Relaxed structures from a DFT study of CF2 adsorbed on chlorinated rutile TiO2(110), with 2.6 terminal Cl and 2.6 bridging Cl per nm²

They can include metastable forms and reference structures, such as a clean host or a free molecule. Learned potentials proposed many of the starting structures, and made any amorphous part.

A slab (CCl6F2H12O75Ti36), relaxed in r2SCAN+rVV10 with the first 54 atoms held:
132
Lattice="10.9719 0 0 3.3121 10.4601 0 0 0 28" pbc="T T F"
H 0.694 0.504 5
H 3.074 2.247 5
H 5.455 3.991 5
H 7.835 5.734 5
H 10.216 7.477 5
H 12.597 9.221 5
H 6.2 1.511 5.433
O 2.484 1.582 5.391
O 4.865 3.325 5.391
H 8.581 3.255 5.433
H 10.962 4.998 5.433
O 7.245 5.068 5.391
H 2.371 6.741 5.433
O 9.626 6.812 5.391
H 4.751 8.485 5.433
O 12.007 8.555 5.391
H 7.132 10.228 5.433
O 3.415 10.299 5.391
O 6.676 0.872 6.001
O 9.057 2.615 6.001
O 11.438 4.358 6.001
O 2.846 6.102 6.001
O 5.227 7.845 6.001
O 7.608 9.588 6.001
Ti 0 0 7.27
Ti 5.486 0 7.27
O 9.032 0.152 7.27
O 4.321 1.591 7.27
Ti 2.381 1.743 7.27
Ti 7.867 1.743 7.27
O 11.413 1.895 7.27
O 6.701 3.335 7.27
Ti 4.761 3.487 7.27
Ti 10.247 3.487 7.27
O 2.821 3.639 7.27
O 9.082 5.078 7.27
Ti 1.656 5.23 7.27
Ti 7.142 5.23 7.27
O 5.202 5.382 7.27
O 11.463 6.821 7.27
Ti 4.037 6.973 7.27
Ti 9.523 6.973 7.27
O 7.583 7.125 7.27
O 2.871 8.565 7.27
Ti 6.417 8.717 7.27
Ti 11.903 8.717 7.27
O 9.963 8.869 7.27
O 5.252 10.308 7.27
O 6.676 0.872 8.538
O 9.057 2.615 8.538
O 11.438 4.358 8.538
O 2.846 6.102 8.538
O 5.227 7.845 8.538
O 7.608 9.588 8.538
O 0.044 0.002 9.291
O 2.421 1.75 9.335
O 4.753 3.457 9.327
O 7.162 5.219 9.309
O 9.545 6.963 9.315
O 11.904 8.687 9.297
Ti 5.918 4.322 10.442
Ti 13.109 9.582 10.36
O 8.631 0.706 10.544
Ti 1.296 0.923 10.512
Ti 6.689 0.863 10.5
O 11.003 2.45 10.543
Ti 9.066 2.605 10.524
Ti 11.451 4.332 10.466
O 9.507 4.491 10.549
O 4.798 5.95 10.549
Ti 2.853 6.102 10.494
Ti 8.373 6.104 10.52
Ti 5.246 7.841 10.477
O 3.299 7.99 10.541
Ti 7.626 9.584 10.5
O 4.761 1.011 10.585
O 7.135 2.753 10.568
O 2.417 4.211 10.589
O 11.9 6.244 10.569
O 7.171 7.684 10.556
Ti 10.665 7.788 10.594
O 9.568 9.432 10.551
O 5.684 9.726 10.563
Ti 3.599 2.615 10.731
O 7.155 5.22 11.817
O 11.943 8.725 11.82
O 14.272 10.427 11.813
O 2.379 1.726 11.884
O 4.802 3.503 11.883
O 9.54 6.955 11.856
O 11.407 4.324 12.501
O 7.637 9.579 12.537
O 6.71 0.866 12.608
O 9.066 2.585 12.607
O 2.882 6.132 12.607
O 5.21 7.849 12.572
Ti 7.154 5.22 13.58
Ti 11.91 8.709 13.592
Ti 3.318 10.448 13.571
Ti 7.874 1.738 13.705
Ti 12.522 5.13 13.684
Ti 4.096 7.01 13.663
O 5.232 5.42 13.843
O 5.228 10.281 13.843
O 9.061 0.12 13.923
O 4.334 1.61 13.894
O 11.393 1.849 13.857
O 6.742 3.354 13.878
Ti 4.768 3.497 13.93
Ti 10.319 3.527 13.925
O 2.843 3.643 13.863
O 9.063 5.064 13.875
O 11.521 6.841 13.872
O 7.593 7.093 13.873
Ti 6.549 8.788 13.854
O 10.013 8.853 13.867
Ti 8.737 10.414 13.873
Ti 2.369 1.709 14.025
Ti 9.535 6.962 14.025
O 2.861 8.556 13.959
O 11.489 4.388 14.982
O 7.611 9.579 15.04
O 2.769 5.987 15.404
Cl 6.682 0.795 15.68
Cl 9.119 2.647 15.72
Cl 5.223 7.82 15.663
Cl 2.252 1.619 16.248
Cl 4.87 3.725 16.23
Cl 9.579 6.957 16.265
C 2.805 5.665 16.568
F 2.07 4.764 17.097
F 3.489 6.29 17.458

A slab (CCl6F2H12O75Ti36), relaxed in r2SCAN+rVV10 with the first 54 atoms held:
132
Lattice="10.9719 0 0 3.3121 10.4601 0 0 0 28" pbc="T T F"
H 0.694 0.504 5
H 3.074 2.247 5
H 5.455 3.991 5
H 7.835 5.734 5
H 10.216 7.477 5
H 12.597 9.221 5
H 6.2 1.511 5.433
O 2.484 1.582 5.391
O 4.865 3.325 5.391
H 8.581 3.255 5.433
H 10.962 4.998 5.433
O 7.245 5.068 5.391
H 2.371 6.741 5.433
O 9.626 6.812 5.391
H 4.751 8.485 5.433
O 12.007 8.555 5.391
H 7.132 10.228 5.433
O 3.415 10.299 5.391
O 6.676 0.872 6.001
O 9.057 2.615 6.001
O 11.438 4.358 6.001
O 2.846 6.102 6.001
O 5.227 7.845 6.001
O 7.608 9.588 6.001
Ti 0 0 7.27
Ti 5.486 0 7.27
O 9.032 0.152 7.27
O 4.321 1.591 7.27
Ti 2.381 1.743 7.27
Ti 7.867 1.743 7.27
O 11.413 1.895 7.27
O 6.701 3.335 7.27
Ti 4.761 3.487 7.27
Ti 10.247 3.487 7.27
O 2.821 3.639 7.27
O 9.082 5.078 7.27
Ti 1.656 5.23 7.27
Ti 7.142 5.23 7.27
O 5.202 5.382 7.27
O 11.463 6.821 7.27
Ti 4.037 6.973 7.27
Ti 9.523 6.973 7.27
O 7.583 7.125 7.27
O 2.871 8.565 7.27
Ti 6.417 8.717 7.27
Ti 11.903 8.717 7.27
O 9.963 8.869 7.27
O 5.252 10.308 7.27
O 6.676 0.872 8.538
O 9.057 2.615 8.538
O 11.438 4.358 8.538
O 2.846 6.102 8.538
O 5.227 7.845 8.538
O 7.608 9.588 8.538
O 0.04 0.008 9.292
O 2.418 1.753 9.332
O 4.757 3.452 9.328
O 7.168 5.21 9.309
O 9.551 6.959 9.314
O 11.905 8.688 9.3
Ti 13.108 9.579 10.365
O 8.633 0.71 10.546
Ti 1.29 0.927 10.498
Ti 6.687 0.854 10.514
Ti 9.062 2.608 10.451
Ti 5.912 4.314 10.46
Ti 11.461 4.348 10.505
O 4.804 5.946 10.536
Ti 2.872 6.108 10.457
Ti 8.359 6.105 10.502
O 3.299 7.993 10.528
Ti 7.616 9.585 10.479
O 4.76 1.009 10.584
O 11.005 2.456 10.569
O 7.141 2.75 10.568
O 2.412 4.205 10.59
O 9.514 4.489 10.568
O 11.897 6.241 10.572
O 7.178 7.681 10.555
Ti 5.241 7.84 10.608
Ti 10.661 7.786 10.599
O 9.569 9.431 10.552
O 5.686 9.731 10.563
Ti 3.609 2.621 10.737
O 7.172 5.208 11.817
O 11.944 8.722 11.825
O 14.273 10.433 11.812
O 2.386 1.714 11.888
O 4.8 3.503 11.879
O 9.536 6.961 11.858
O 2.921 6.151 12.496
O 7.622 9.567 12.526
O 6.7 0.86 12.61
O 9.054 2.586 12.592
O 11.434 4.348 12.614
O 5.214 7.84 12.584
Ti 7.164 5.227 13.58
Ti 11.905 8.722 13.597
Ti 3.332 10.447 13.569
Ti 10.24 3.446 13.661
Ti 1.834 5.326 13.69
Ti 7.807 1.686 13.757
O 11.392 1.886 13.841
O 5.279 5.406 13.843
Ti 6.489 8.742 13.777
O 5.218 10.284 13.848
O 9.047 0.132 13.91
O 4.33 1.604 13.91
O 6.745 3.333 13.881
O 2.82 3.62 13.853
O 9.109 5.053 13.88
O 11.499 6.825 13.854
Ti 4.025 6.957 13.908
O 7.599 7.076 13.868
O 2.862 8.594 13.945
O 10.013 8.852 13.881
Ti 8.681 10.364 13.901
Ti 2.392 1.732 13.97
Ti 4.792 3.505 14.008
Ti 9.555 6.945 13.995
O 2.848 6.074 14.977
O 7.581 9.553 15.024
O 11.598 4.418 15.377
Cl 9.152 2.666 15.638
Cl 6.686 0.796 15.696
Cl 5.261 7.827 15.723
Cl 2.177 1.678 16.245
Cl 4.859 3.688 16.237
Cl 9.6 6.917 16.267
C 11.805 4.398 16.566
F 1.868 4.892 17.128
F 10.989 3.927 17.433

A slab (CCl6F2H12O75Ti36), relaxed in r2SCAN+rVV10 with the first 54 atoms held:
132
Lattice="10.9719 0 0 3.3121 10.4601 0 0 0 28" pbc="T T F"
H 0.694 0.504 5
H 3.074 2.247 5
H 5.455 3.991 5
H 7.835 5.734 5
H 10.216 7.477 5
H 12.597 9.221 5
H 6.2 1.511 5.433
O 2.484 1.582 5.391
O 4.865 3.325 5.391
H 8.581 3.255 5.433
H 10.962 4.998 5.433
O 7.245 5.068 5.391
H 2.371 6.741 5.433
O 9.626 6.812 5.391
H 4.751 8.485 5.433
O 12.007 8.555 5.391
H 7.132 10.228 5.433
O 3.415 10.299 5.391
O 6.676 0.872 6.001
O 9.057 2.615 6.001
O 11.438 4.358 6.001
O 2.846 6.102 6.001
O 5.227 7.845 6.001
O 7.608 9.588 6.001
Ti 0 0 7.27
Ti 5.486 0 7.27
O 9.032 0.152 7.27
O 4.321 1.591 7.27
Ti 2.381 1.743 7.27
Ti 7.867 1.743 7.27
O 11.413 1.895 7.27
O 6.701 3.335 7.27
Ti 4.761 3.487 7.27
Ti 10.247 3.487 7.27
O 2.821 3.639 7.27
O 9.082 5.078 7.27
Ti 1.656 5.23 7.27
Ti 7.142 5.23 7.27
O 5.202 5.382 7.27
O 11.463 6.821 7.27
Ti 4.037 6.973 7.27
Ti 9.523 6.973 7.27
O 7.583 7.125 7.27
O 2.871 8.565 7.27
Ti 6.417 8.717 7.27
Ti 11.903 8.717 7.27
O 9.963 8.869 7.27
O 5.252 10.308 7.27
O 6.676 0.872 8.538
O 9.057 2.615 8.538
O 11.438 4.358 8.538
O 2.846 6.102 8.538
O 5.227 7.845 8.538
O 7.608 9.588 8.538
O 0.033 -0.001 9.283
O 2.427 1.756 9.321
O 4.751 3.454 9.319
O 7.169 5.224 9.31
O 9.539 6.97 9.33
O 11.896 8.697 9.307
Ti 5.902 4.304 10.448
Ti 13.104 9.57 10.358
O 8.628 0.707 10.549
Ti 1.298 0.931 10.48
Ti 6.691 0.855 10.501
O 11.007 2.466 10.547
Ti 9.068 2.606 10.517
Ti 11.445 4.349 10.479
O 4.795 5.948 10.539
Ti 2.846 6.102 10.484
Ti 8.363 6.103 10.499
O 11.895 6.255 10.532
Ti 5.244 7.831 10.502
O 3.295 7.996 10.544
Ti 7.615 9.593 10.499
O 4.764 1.009 10.586
O 7.137 2.751 10.558
O 2.41 4.209 10.583
O 9.501 4.493 10.553
O 7.172 7.682 10.566
Ti 10.653 7.785 10.645
O 9.562 9.433 10.562
O 5.677 9.726 10.551
Ti 3.603 2.622 10.752
O 10.951 0.02 11.771
O 7.156 5.205 11.814
O 2.385 1.716 11.87
O 4.815 3.495 11.866
O 9.564 6.952 11.895
O 11.922 8.712 11.866
O 11.412 4.423 12.508
O 2.831 6.118 12.537
O 7.611 9.578 12.526
O 6.725 0.864 12.615
O 9.057 2.602 12.602
O 5.199 7.829 12.568
Ti 0.021 0.031 13.516
Ti 7.107 5.223 13.564
Ti 11.893 8.864 13.649
Ti 7.867 1.778 13.701
Ti 1.718 5.013 13.719
Ti 4 7.018 13.667
O 2.894 8.613 13.745
O 11.411 1.888 13.815
O 2.88 3.609 13.838
O 5.198 5.397 13.838
O 7.513 7.102 13.824
Ti 6.475 8.803 13.826
O 5.214 10.285 13.821
O 9.074 0.163 13.935
O 4.346 1.593 13.89
O 6.747 3.354 13.891
Ti 10.338 3.591 13.904
O 9.05 5.113 13.923
O 10.008 8.826 13.858
Ti 8.698 10.423 13.867
Ti 2.364 1.687 14.031
Ti 4.824 3.489 14.049
Ti 9.346 7.007 14.114
O 11.574 6.872 14.354
O 11.546 4.316 14.979
O 7.581 9.566 15.013
O 2.582 6.291 15.151
C 12.407 6.868 15.486
Cl 5.163 7.809 15.641
Cl 6.69 0.765 15.67
Cl 9.12 2.659 15.69
F 12.516 8.243 15.826
Cl 2.237 1.613 16.238
Cl 4.856 3.681 16.259
Cl 9.12 7.108 16.312
F 11.875 6.328 16.564

A slab (CCl6F2H12O75Ti36, net moment 2 μB), relaxed in r2SCAN+rVV10 with the first 54 atoms held:
132
Lattice="10.9719 0 0 3.3121 10.4601 0 0 0 28" pbc="T T F"
H 0.694 0.504 5
H 3.074 2.247 5
H 5.455 3.991 5
H 7.835 5.734 5
H 10.216 7.477 5
H 12.597 9.221 5
H 6.2 1.511 5.433
O 2.484 1.582 5.391
O 4.865 3.325 5.391
H 8.581 3.255 5.433
H 10.962 4.998 5.433
O 7.245 5.068 5.391
H 2.371 6.741 5.433
O 9.626 6.812 5.391
H 4.751 8.485 5.433
O 12.007 8.555 5.391
H 7.132 10.228 5.433
O 3.415 10.299 5.391
O 6.676 0.872 6.001
O 9.057 2.615 6.001
O 11.438 4.358 6.001
O 2.846 6.102 6.001
O 5.227 7.845 6.001
O 7.608 9.588 6.001
Ti 0 0 7.27
Ti 5.486 0 7.27
O 9.032 0.152 7.27
O 4.321 1.591 7.27
Ti 2.381 1.743 7.27
Ti 7.867 1.743 7.27
O 11.413 1.895 7.27
O 6.701 3.335 7.27
Ti 4.761 3.487 7.27
Ti 10.247 3.487 7.27
O 2.821 3.639 7.27
O 9.082 5.078 7.27
Ti 1.656 5.23 7.27
Ti 7.142 5.23 7.27
O 5.202 5.382 7.27
O 11.463 6.821 7.27
Ti 4.037 6.973 7.27
Ti 9.523 6.973 7.27
O 7.583 7.125 7.27
O 2.871 8.565 7.27
Ti 6.417 8.717 7.27
Ti 11.903 8.717 7.27
O 9.963 8.869 7.27
O 5.252 10.308 7.27
O 6.676 0.872 8.538
O 9.057 2.615 8.538
O 11.438 4.358 8.538
O 2.846 6.102 8.538
O 5.227 7.845 8.538
O 7.608 9.588 8.538
O 0.04 0.006 9.291
O 2.418 1.752 9.335
O 4.752 3.462 9.327
O 7.158 5.223 9.309
O 9.542 6.967 9.316
O 11.903 8.693 9.297
Ti 5.921 4.319 10.445
Ti 13.108 9.584 10.363
O 8.63 0.708 10.545
Ti 1.293 0.925 10.514
Ti 6.689 0.859 10.493
Ti 9.066 2.61 10.518
Ti 11.449 4.335 10.462
Ti 2.855 6.103 10.489
Ti 8.369 6.11 10.521
Ti 5.244 7.841 10.473
O 3.297 7.994 10.546
Ti 7.622 9.589 10.494
O 4.759 1.015 10.591
O 11.003 2.452 10.552
O 7.133 2.756 10.567
O 2.416 4.211 10.588
O 9.504 4.494 10.555
O 4.796 5.951 10.558
O 11.896 6.248 10.567
O 7.171 7.685 10.555
Ti 10.666 7.787 10.595
O 9.567 9.434 10.559
O 5.681 9.73 10.56
Ti 3.596 2.618 10.729
O 7.154 5.222 11.82
O 11.941 8.727 11.822
O 14.271 10.429 11.816
O 2.378 1.729 11.887
O 4.799 3.504 11.886
O 9.537 6.959 11.858
O 11.405 4.33 12.505
O 7.633 9.582 12.541
O 6.71 0.871 12.614
O 9.063 2.588 12.613
O 2.877 6.135 12.614
O 5.208 7.854 12.576
Ti 7.153 5.223 13.582
Ti 11.908 8.713 13.593
Ti 3.317 10.451 13.573
Ti 7.873 1.741 13.706
Ti 12.519 5.136 13.685
Ti 4.095 7.014 13.662
O 5.231 5.424 13.843
O 5.226 10.285 13.846
O 9.06 0.123 13.925
O 4.333 1.614 13.895
O 11.391 1.853 13.858
O 6.739 3.358 13.88
Ti 4.766 3.501 13.927
Ti 10.317 3.531 13.926
O 2.84 3.646 13.865
O 9.062 5.069 13.877
O 11.518 6.845 13.874
O 7.591 7.097 13.875
Ti 6.547 8.793 13.856
O 10.01 8.857 13.865
Ti 8.732 10.42 13.87
Ti 2.365 1.715 14.024
Ti 9.531 6.968 14.023
O 2.86 8.56 13.96
O 11.485 4.393 14.983
O 7.61 9.584 15.04
O 2.768 5.988 15.408
Cl 6.678 0.798 15.682
Cl 9.117 2.652 15.723
Cl 5.221 7.821 15.664
Cl 2.251 1.623 16.248
Cl 4.871 3.729 16.231
Cl 9.579 6.961 16.263
C 2.806 5.661 16.571
F 2.069 4.76 17.098
F 3.49 6.284 17.462

A slab (CCl6F2H12O75Ti36, net moment 2 μB), relaxed in r2SCAN+rVV10 with the first 54 atoms held:
132
Lattice="10.9719 0 0 3.3121 10.4601 0 0 0 28" pbc="T T F"
H 0.694 0.504 5
H 3.074 2.247 5
H 5.455 3.991 5
H 7.835 5.734 5
H 10.216 7.477 5
H 12.597 9.221 5
H 6.2 1.511 5.433
O 2.484 1.582 5.391
O 4.865 3.325 5.391
H 8.581 3.255 5.433
H 10.962 4.998 5.433
O 7.245 5.068 5.391
H 2.371 6.741 5.433
O 9.626 6.812 5.391
H 4.751 8.485 5.433
O 12.007 8.555 5.391
H 7.132 10.228 5.433
O 3.415 10.299 5.391
O 6.676 0.872 6.001
O 9.057 2.615 6.001
O 11.438 4.358 6.001
O 2.846 6.102 6.001
O 5.227 7.845 6.001
O 7.608 9.588 6.001
Ti 0 0 7.27
Ti 5.486 0 7.27
O 9.032 0.152 7.27
O 4.321 1.591 7.27
Ti 2.381 1.743 7.27
Ti 7.867 1.743 7.27
O 11.413 1.895 7.27
O 6.701 3.335 7.27
Ti 4.761 3.487 7.27
Ti 10.247 3.487 7.27
O 2.821 3.639 7.27
O 9.082 5.078 7.27
Ti 1.656 5.23 7.27
Ti 7.142 5.23 7.27
O 5.202 5.382 7.27
O 11.463 6.821 7.27
Ti 4.037 6.973 7.27
Ti 9.523 6.973 7.27
O 7.583 7.125 7.27
O 2.871 8.565 7.27
Ti 6.417 8.717 7.27
Ti 11.903 8.717 7.27
O 9.963 8.869 7.27
O 5.252 10.308 7.27
O 6.676 0.872 8.538
O 9.057 2.615 8.538
O 11.438 4.358 8.538
O 2.846 6.102 8.538
O 5.227 7.845 8.538
O 7.608 9.588 8.538
O 0.034 0.015 9.293
O 2.415 1.757 9.333
O 4.754 3.458 9.329
O 7.163 5.216 9.31
O 9.547 6.964 9.315
O 11.902 8.696 9.301
Ti 9.06 2.607 10.446
Ti 13.108 9.582 10.366
O 8.632 0.714 10.546
Ti 1.29 0.927 10.5
Ti 6.686 0.856 10.51
Ti 5.912 4.314 10.461
Ti 11.458 4.348 10.501
O 4.8 5.95 10.541
Ti 2.871 6.113 10.457
Ti 8.359 6.105 10.502
O 3.296 7.997 10.531
Ti 7.618 9.59 10.474
O 4.756 1.012 10.588
O 11.005 2.461 10.576
O 7.14 2.755 10.564
O 2.412 4.211 10.591
O 9.514 4.494 10.573
O 11.895 6.247 10.57
O 7.175 7.684 10.555
Ti 5.245 7.843 10.619
Ti 10.662 7.786 10.598
O 9.564 9.433 10.556
O 5.681 9.734 10.56
Ti 3.605 2.626 10.736
O 7.168 5.212 11.82
O 11.94 8.728 11.828
O 14.271 10.437 11.815
O 2.383 1.719 11.89
O 4.798 3.507 11.882
O 9.533 6.967 11.86
O 2.918 6.155 12.498
O 7.618 9.571 12.527
O 6.698 0.865 12.61
O 9.048 2.588 12.589
O 11.432 4.353 12.619
O 5.211 7.844 12.588
Ti 7.16 5.232 13.58
Ti 11.901 8.729 13.598
Ti 3.329 10.452 13.57
Ti 10.231 3.447 13.657
Ti 1.828 5.33 13.686
Ti 7.805 1.692 13.768
O 11.389 1.89 13.841
O 5.275 5.411 13.842
Ti 6.493 8.753 13.783
O 9.046 0.136 13.915
O 4.328 1.61 13.91
O 6.741 3.339 13.885
O 2.818 3.624 13.854
O 9.106 5.058 13.88
O 11.497 6.83 13.856
Ti 4.02 6.964 13.914
O 7.597 7.08 13.87
O 2.86 8.598 13.946
O 10.01 8.857 13.88
O 5.214 10.29 13.85
Ti 8.684 10.376 13.891
Ti 2.389 1.738 13.97
Ti 4.789 3.511 14.005
Ti 9.552 6.949 13.991
O 2.846 6.077 14.976
O 7.581 9.559 15.021
O 11.596 4.427 15.381
Cl 9.15 2.673 15.64
Cl 6.678 0.797 15.701
Cl 5.258 7.831 15.726
Cl 2.176 1.683 16.244
Cl 4.853 3.695 16.235
Cl 9.597 6.923 16.264
C 11.802 4.411 16.569
F 1.865 4.908 17.131
F 10.989 3.937 17.437

A slab (CCl6F2H12O75Ti36, net moment 2 μB), relaxed in r2SCAN+rVV10 with the first 54 atoms held:
132
Lattice="10.9719 0 0 3.3121 10.4601 0 0 0 28" pbc="T T F"
H 0.694 0.504 5
H 3.074 2.247 5
H 5.455 3.991 5
H 7.835 5.734 5
H 10.216 7.477 5
H 12.597 9.221 5
H 6.2 1.511 5.433
O 2.484 1.582 5.391
O 4.865 3.325 5.391
H 8.581 3.255 5.433
H 10.962 4.998 5.433
O 7.245 5.068 5.391
H 2.371 6.741 5.433
O 9.626 6.812 5.391
H 4.751 8.485 5.433
O 12.007 8.555 5.391
H 7.132 10.228 5.433
O 3.415 10.299 5.391
O 6.676 0.872 6.001
O 9.057 2.615 6.001
O 11.438 4.358 6.001
O 2.846 6.102 6.001
O 5.227 7.845 6.001
O 7.608 9.588 6.001
Ti 0 0 7.27
Ti 5.486 0 7.27
O 9.032 0.152 7.27
O 4.321 1.591 7.27
Ti 2.381 1.743 7.27
Ti 7.867 1.743 7.27
O 11.413 1.895 7.27
O 6.701 3.335 7.27
Ti 4.761 3.487 7.27
Ti 10.247 3.487 7.27
O 2.821 3.639 7.27
O 9.082 5.078 7.27
Ti 1.656 5.23 7.27
Ti 7.142 5.23 7.27
O 5.202 5.382 7.27
O 11.463 6.821 7.27
Ti 4.037 6.973 7.27
Ti 9.523 6.973 7.27
O 7.583 7.125 7.27
O 2.871 8.565 7.27
Ti 6.417 8.717 7.27
Ti 11.903 8.717 7.27
O 9.963 8.869 7.27
O 5.252 10.308 7.27
O 6.676 0.872 8.538
O 9.057 2.615 8.538
O 11.438 4.358 8.538
O 2.846 6.102 8.538
O 5.227 7.845 8.538
O 7.608 9.588 8.538
O 0.028 0.003 9.28
O 2.423 1.758 9.318
O 4.751 3.46 9.317
O 7.166 5.228 9.307
O 9.534 6.974 9.327
O 11.897 8.703 9.304
Ti 13.104 9.571 10.36
Ti 1.298 0.931 10.483
Ti 6.691 0.854 10.499
O 11.008 2.467 10.547
Ti 9.062 2.607 10.517
Ti 5.9 4.307 10.452
Ti 11.444 4.344 10.48
O 9.499 4.498 10.549
O 4.793 5.949 10.538
Ti 2.847 6.102 10.483
Ti 8.361 6.102 10.5
O 11.893 6.258 10.537
Ti 5.246 7.838 10.504
O 3.292 7.999 10.54
Ti 7.621 9.594 10.497
O 8.629 0.708 10.553
O 4.76 1.014 10.586
O 7.134 2.756 10.559
O 2.41 4.21 10.589
O 7.171 7.681 10.571
Ti 10.656 7.779 10.645
O 9.563 9.431 10.563
O 5.674 9.73 10.553
Ti 3.604 2.622 10.751
O 10.952 0.021 11.77
O 7.154 5.21 11.813
O 2.382 1.719 11.868
O 4.813 3.498 11.863
O 9.564 6.952 11.891
O 11.917 8.715 11.864
O 11.408 4.426 12.508
O 2.831 6.121 12.536
O 7.61 9.581 12.526
O 6.724 0.865 12.615
O 9.056 2.606 12.601
O 5.194 7.833 12.567
Ti 0.023 0.034 13.517
Ti 7.107 5.225 13.566
Ti 11.89 8.868 13.649
Ti 7.864 1.782 13.7
Ti 1.718 5.015 13.716
Ti 3.999 7.02 13.667
O 2.891 8.614 13.746
O 11.406 1.891 13.815
O 2.878 3.613 13.832
O 5.194 5.404 13.84
O 7.51 7.108 13.821
Ti 6.474 8.806 13.828
O 5.213 10.286 13.822
O 9.072 0.166 13.931
O 4.346 1.594 13.888
O 6.747 3.353 13.893
Ti 10.336 3.594 13.906
O 9.051 5.114 13.923
O 10.007 8.827 13.86
Ti 8.693 10.432 13.864
Ti 2.362 1.691 14.033
Ti 4.824 3.497 14.053
Ti 9.343 7.009 14.121
O 11.571 6.877 14.354
O 11.547 4.318 14.976
O 7.581 9.569 15.012
O 2.579 6.292 15.149
C 12.405 6.87 15.486
Cl 5.159 7.813 15.64
Cl 6.689 0.766 15.669
Cl 9.119 2.66 15.691
F 12.516 8.243 15.828
Cl 2.235 1.617 16.239
Cl 4.855 3.686 16.263
Cl 9.113 7.106 16.317
F 11.873 6.328 16.564

A slab (CCl6F2H12O75Ti36, net moment 2 μB), relaxed in r2SCAN+rVV10 with the first 54 atoms held:
132
Lattice="10.9719 0 0 3.3121 10.4601 0 0 0 28" pbc="T T F"
H 0.694 0.504 5
H 3.074 2.247 5
H 5.455 3.991 5
H 7.835 5.734 5
H 10.216 7.477 5
H 12.597 9.221 5
H 6.2 1.511 5.433
O 2.484 1.582 5.391
O 4.865 3.325 5.391
H 8.581 3.255 5.433
H 10.962 4.998 5.433
O 7.245 5.068 5.391
H 2.371 6.741 5.433
O 9.626 6.812 5.391
H 4.751 8.485 5.433
O 12.007 8.555 5.391
H 7.132 10.228 5.433
O 3.415 10.299 5.391
O 6.676 0.872 6.001
O 9.057 2.615 6.001
O 11.438 4.358 6.001
O 2.846 6.102 6.001
O 5.227 7.845 6.001
O 7.608 9.588 6.001
Ti 0 0 7.27
Ti 5.486 0 7.27
O 9.032 0.152 7.27
O 4.321 1.591 7.27
Ti 2.381 1.743 7.27
Ti 7.867 1.743 7.27
O 11.413 1.895 7.27
O 6.701 3.335 7.27
Ti 4.761 3.487 7.27
Ti 10.247 3.487 7.27
O 2.821 3.639 7.27
O 9.082 5.078 7.27
Ti 1.656 5.23 7.27
Ti 7.142 5.23 7.27
O 5.202 5.382 7.27
O 11.463 6.821 7.27
Ti 4.037 6.973 7.27
Ti 9.523 6.973 7.27
O 7.583 7.125 7.27
O 2.871 8.565 7.27
Ti 6.417 8.717 7.27
Ti 11.903 8.717 7.27
O 9.963 8.869 7.27
O 5.252 10.308 7.27
O 6.676 0.872 8.538
O 9.057 2.615 8.538
O 11.438 4.358 8.538
O 2.846 6.102 8.538
O 5.227 7.845 8.538
O 7.608 9.588 8.538
O 0.036 0.007 9.293
O 2.423 1.739 9.335
O 4.761 3.451 9.332
O 7.154 5.222 9.313
O 9.532 6.977 9.317
O 11.894 8.706 9.302
Ti 6.694 0.863 10.441
Ti 13.105 9.58 10.366
Ti 1.294 0.924 10.504
Ti 9.076 2.615 10.482
Ti 5.91 4.307 10.467
Ti 11.46 4.347 10.525
Ti 2.838 6.088 10.528
Ti 8.359 6.103 10.505
O 11.886 6.255 10.533
Ti 5.221 7.822 10.465
O 3.3 7.999 10.545
Ti 7.611 9.582 10.46
O 8.624 0.71 10.552
O 4.757 1 10.621
O 11.005 2.452 10.565
O 7.135 2.751 10.569
O 2.419 4.2 10.554
O 9.501 4.496 10.564
O 4.801 5.952 10.556
O 7.171 7.692 10.569
Ti 10.656 7.785 10.602
O 9.553 9.438 10.587
O 5.686 9.727 10.578
Ti 3.606 2.619 10.745
O 7.155 5.23 11.824
O 11.923 8.733 11.829
O 3.306 10.426 11.812
O 2.383 1.719 11.895
O 4.799 3.492 11.888
O 9.529 6.968 11.864
O 11.468 4.386 12.522
O 2.827 6.098 12.52
O 6.711 0.893 12.622
O 9.072 2.605 12.598
O 5.219 7.838 12.579
O 7.609 9.568 12.676
Ti 7.159 5.235 13.582
Ti 11.888 8.74 13.599
Ti 3.322 10.45 13.564
Ti 5.525 0.072 13.703
Ti 6.327 8.642 13.68
Ti 7.96 1.827 13.763
O 11.402 1.856 13.815
Ti 10.405 3.594 13.802
O 5.244 5.394 13.839
Ti 3.863 6.863 13.826
O 9.063 0.147 13.904
O 4.339 1.558 13.935
O 6.754 3.354 13.883
O 2.853 3.592 13.892
O 9.068 5.092 13.862
O 11.47 6.887 13.906
O 7.564 7.12 13.908
O 2.833 8.58 13.909
O 9.954 8.886 13.875
O 5.241 10.259 13.871
Ti 2.363 1.74 13.992
Ti 4.772 3.535 14.028
Ti 12.62 5.23 13.979
Ti 9.532 6.976 14.008
O 11.454 4.359 15.044
O 2.851 6.076 15.057
O 7.578 9.594 15.486
Cl 6.717 0.756 15.634
Cl 5.195 7.834 15.645
Cl 9.123 2.654 15.676
Cl 2.155 1.611 16.248
Cl 4.883 3.641 16.256
Cl 9.531 6.995 16.275
C 7.549 9.658 16.687
F 4.621 0.204 17.38
F 7.142 8.718 17.459
